Relaxed structures from a DFT study of the aqueous cleavage of the Si-F bond of Si(OSiH3)3-F (a cluster model of fluorinated SiO2) by water (helped by NH3); 3 further explicit waters

They can include metastable forms and fragments. Learned potentials proposed many of the starting structures.

The reactants' complex (1 F, 20 H, 1 N, 7 O and 4 Si atoms, singlet), relaxed in B3LYP-D4 in a continuum of water:
33
pbc="F F F"
Si -2.485 -0.77 -1.825
O -1.476 0.52 -1.589
Si -0.938 1.642 -0.569
O -1.913 1.864 0.686
Si -2.558 1.428 2.142
O 0.593 1.392 -0.156
Si 2.151 1.89 0.061
F -0.968 3.029 -1.389
O 2.974 -1.536 1.473
N 1.337 -0.637 -2.882
O 0.94 -0.426 3.081
O -0.795 -1.065 1.052
O 1.154 -2.05 -0.586
H -3.159 -0.566 -3.129
H -3.493 -0.832 -0.744
H -1.692 -2.016 -1.868
H -1.483 1.27 3.145
H -3.334 0.176 2.008
H -3.461 2.528 2.551
H 2.464 1.864 1.506
H 2.3 3.271 -0.46
H 3.047 0.976 -0.677
H 2.406 -1.738 0.697
H 2.351 -1.113 2.103
H 2.172 -0.047 -2.907
H 0.53 -0.013 -2.943
H 1.346 -1.196 -3.738
H 0.255 -0.608 2.39
H 0.985 0.54 3.137
H -0.137 -1.474 0.435
H -1.404 -1.779 1.289
H 1.231 -1.541 -1.464
H 1.059 -2.982 -0.83

The products' complex (1 F, 20 H, 1 N, 7 O and 4 Si atoms, singlet), relaxed in B3LYP-D4 in a continuum of water:
33
pbc="F F F"
Si -2.812 -1.873 0.359
O -2.064 -0.431 0.629
Si -0.847 0.427 1.273
O 0.543 -0.32 0.814
Si 2.108 -0.556 1.31
O -0.934 0.419 2.893
Si -1.391 -0.349 4.276
F -0.557 2.434 -1.643
O 0.166 -1.537 -1.793
N 2.06 2.138 -1.755
O -0.889 1.965 0.795
O 2.56 -0.502 -2.61
O -1.531 0.34 -2.831
H -3.994 -1.972 1.247
H -1.88 -2.99 0.647
H -3.245 -1.925 -1.055
H 2.912 0.649 0.997
H 2.134 -0.813 2.769
H 2.632 -1.723 0.569
H -0.188 -0.885 4.954
H -2.07 0.629 5.156
H -2.317 -1.46 3.946
H -0.463 -0.894 -2.208
H 0.25 -1.223 -0.874
H 2.292 1.161 -2.059
H 2.478 2.807 -2.409
H 1.007 2.272 -1.725
H 2.454 2.303 -0.822
H -0.774 2.175 -0.191
H 3.257 -0.955 -2.112
H 1.717 -0.952 -2.343
H -1.173 1.175 -2.418
H -1.44 0.468 -3.786

An intermediate (1 F, 20 H, 1 N, 7 O and 4 Si atoms, singlet), relaxed in B3LYP-D4 in a continuum of water:
33
pbc="F F F"
Si -1.472 3.002 0.958
O -0.295 1.893 0.643
Si 0.143 0.988 -0.667
O -0.424 -0.559 -0.803
Si -1.731 -1.277 -1.5
O 1.292 1.517 -1.729
Si 1.268 2.261 -3.199
F -1.141 1.624 -1.627
O 2.881 -1.587 -0.821
N -2.063 -0.98 2.361
O 1.447 -3.238 0.8
O 1.556 0.338 0.383
O 0.611 -1.11 2.344
H -1.265 3.464 2.351
H -1.377 4.164 0.041
H -2.82 2.392 0.847
H -1.646 -2.723 -1.189
H -1.722 -1.095 -2.972
H -2.996 -0.737 -0.947
H 0.524 1.453 -4.196
H 2.678 2.392 -3.637
H 0.662 3.611 -3.106
H 3.83 -1.629 -0.627
H 2.464 -2.296 -0.266
H -2.471 -0.937 3.298
H -2.458 -1.81 1.911
H -2.42 -0.171 1.849
H 1.148 -2.55 1.443
H 1.911 -3.901 1.333
H 2.135 -0.326 -0.105
H 1.224 -0.156 1.199
H -0.412 -1.047 2.385
H 0.936 -0.971 3.246

An intermediate (1 F, 20 H, 1 N, 7 O and 4 Si atoms, singlet), relaxed in B3LYP-D4 in a continuum of water:
33
pbc="F F F"
Si 1.791 2.844 -0.145
O 0.989 1.457 -0.507
Si -0.453 0.811 0.251
O -0.554 2.118 1.28
Si -1.517 2.57 2.533
O 0.312 -0.567 0.778
Si 1.861 -1.108 0.837
F -1.952 0.163 0.99
O -0.247 -1.272 -2.817
N -1.81 -2.598 1.161
O -1.257 0.802 -1.226
O 2.048 0.294 -2.782
O -0.312 -3.35 -1.068
H 2.297 2.87 1.25
H 2.964 2.903 -1.056
H 0.969 4.058 -0.381
H -2.917 2.792 2.095
H -1.498 1.567 3.626
H -0.973 3.849 3.051
H 2.395 -1.418 -0.508
H 2.753 -0.123 1.498
H 1.851 -2.353 1.643
H -0.263 -2.609 -1.729
H -0.712 -0.565 -2.317
H -1.285 -2.86 2.002
H -1.918 -1.564 1.139
H -2.728 -3.052 1.187
H 1.969 0.958 -3.483
H -2.187 0.546 -1.14
H 0.647 -0.877 -2.932
H 1.67 0.728 -1.978
H -1.276 -2.907 0.308
H -0.657 -4.109 -1.561
